Relaxed surfaces of Y2SnSb (Cmcm)

Miller indices refer to the conventional cell with roughly a = 4.5 Å, b = 23.8 Å, c = 4.3 Å. A slab's termination, or an adsorbate's site, needn't be the most stable one. Unless it was free, the lattice is the bulk crystal's, which may come from another functional.

A (010) slab (2 Sb, 2 Sn and 4 Y atoms), relaxed in r2SCAN:
8
Lattice="4.3263 0 0 0 4.4681 0 0 0 24.2611" pbc="T T F"
Sb 1.082 0 7.533
Y 3.245 2.234 7.899
Y 1.082 0 10.606
Sn 3.245 2.234 11.043
Sn 1.082 2.234 13.218
Y 3.245 0 13.655
Y 1.082 2.234 16.362
Sb 3.245 0 16.728

A (111) slab (8 Sb, 8 Sn and 16 Y atoms), relaxed in r2SCAN:
32
Lattice="6.2194 0 0 -1.605 12.0343 0 0 0 25.8011" pbc="T T F"
Sn 5.722 0.449 7.574
Y 2.563 0.98 7.822
Sb 2.472 3.936 7.941
Y 5.57 3.781 8.277
Sb -0.624 6.878 8.295
Y 2.487 6.902 8.635
Sn 2.438 10.332 8.705
Y -0.667 9.838 8.884
Sn 2.578 0.193 10.805
Y 5.679 0.58 10.782
Y 2.555 3.419 11.123
Sb 5.666 3.54 11.254
Y -0.541 6.607 11.481
Sb 2.567 6.472 11.589
Y 2.587 9.47 11.886
Sn -0.53 9.809 11.968
Sn 4.141 11.851 13.833
Y 2.629 0.156 13.915
Sb 2.649 3.155 14.212
Y 5.757 3.019 14.32
Sb -0.45 6.086 14.547
Y 2.661 6.207 14.678
Y -0.463 9.046 15.019
Sn 2.638 9.433 14.997
Y 4.278 11.823 16.917
Sn 1.173 11.328 17.096
Y 2.729 2.724 17.166
Sb 5.84 2.748 17.506
Y -0.354 5.845 17.524
Sb 2.744 5.691 17.86
Y 2.653 8.646 17.979
Sn -0.506 9.177 18.227

A (101) slab (14 Sb, 14 Sn and 28 Y atoms), relaxed in r2SCAN:
56
Lattice="6.2194 0 0 0 23.867 0 0 0 24.6243" pbc="T T F"
Sb 2.348 16.434 7.494
Sb 5.458 19.367 7.494
Sn 5.329 12.891 7.573
Sn 2.219 22.91 7.573
Y 2.257 13.476 7.761
Y 5.464 16.298 7.849
Y 2.354 19.503 7.849
Y 5.367 22.325 7.761
Sn 3.887 1.026 8.999
Sn 0.778 10.907 8.999
Sb 0.743 4.474 9.075
Sb 3.853 7.46 9.075
Y 0.765 1.471 9.234
Y 3.875 10.462 9.234
Y 3.851 4.42 9.34
Y 0.742 7.514 9.34
Y 5.354 13.436 10.732
Y 2.268 16.296 10.708
Y 5.378 19.505 10.708
Y 2.244 22.364 10.732
Sn 2.235 13.043 10.807
Sb 5.374 16.434 10.825
Sb 2.264 19.367 10.825
Sn 5.345 22.758 10.807
Sn 0.652 1.144 12.312
Y 3.762 1.46 12.312
Y 0.652 4.348 12.312
Sb 3.762 4.481 12.312
Sb 0.652 7.452 12.312
Y 3.762 7.586 12.312
Y 0.652 10.474 12.312
Sn 3.762 10.789 12.312
Sn 5.288 13.043 13.817
Sb 2.15 16.434 13.799
Sb 5.26 19.367 13.799
Sn 2.179 22.758 13.817
Y 2.17 13.436 13.892
Y 5.255 16.296 13.917
Y 2.146 19.505 13.917
Y 5.28 22.364 13.892
Y 3.672 4.42 15.285
Y 0.563 7.514 15.285
Y 0.539 1.471 15.39
Y 3.649 10.462 15.39
Sb 0.561 4.474 15.549
Sb 3.671 7.46 15.549
Sn 3.636 1.026 15.625
Sn 0.527 10.907 15.625
Y 2.06 16.298 16.776
Y 5.17 19.503 16.776
Y 5.266 13.476 16.863
Y 2.157 22.325 16.863
Sn 2.195 12.891 17.052
Sb 5.176 16.434 17.13
Sb 2.066 19.367 17.13
Sn 5.305 22.91 17.052

A (131) slab (8 Sb, 8 Sn and 16 Y atoms), relaxed in r2SCAN with the first 12 atoms held:
32
Lattice="6.2194 0 0 1.4045 12.8119 0 0 0 26.328" pbc="T T F"
Y 2.558 7.183 11.047
Sn 5.668 7.539 11.186
Y 5.768 0.41 11.738
Sb 2.658 0.498 11.772
Sb 5.768 3.266 12.854
Y 2.658 3.353 12.888
Sn 4.163 9.037 13.44
Y 1.053 9.392 13.579
Y 5.768 6.052 13.942
Sn 2.658 6.408 14.081
Y 4.163 12.091 14.633
Sb 7.273 12.178 14.667
Sn 4.083 11.244 7.549
Y 7.145 11.711 7.938
Sn 2.4 8.899 8.158
Y 5.508 8.522 8.293
Sb 5.675 1.725 8.734
Y 2.555 1.497 8.981
Sb 2.591 4.426 9.836
Y 5.698 4.429 10.131
Sn 7.183 10.202 10.613
Y 4.05 10.55 10.717
Sb 2.774 2.19 15.769
Y 5.888 2.267 15.887
Y 4.283 8.232 16.405
Sn 1.179 7.792 16.5
Y 2.668 5.008 16.784
Sn 5.745 5.449 17.142
Y 7.328 11.097 17.432
Sb 4.217 10.901 17.674
Y 2.795 0.896 18.458
Sb 5.904 1.04 18.775
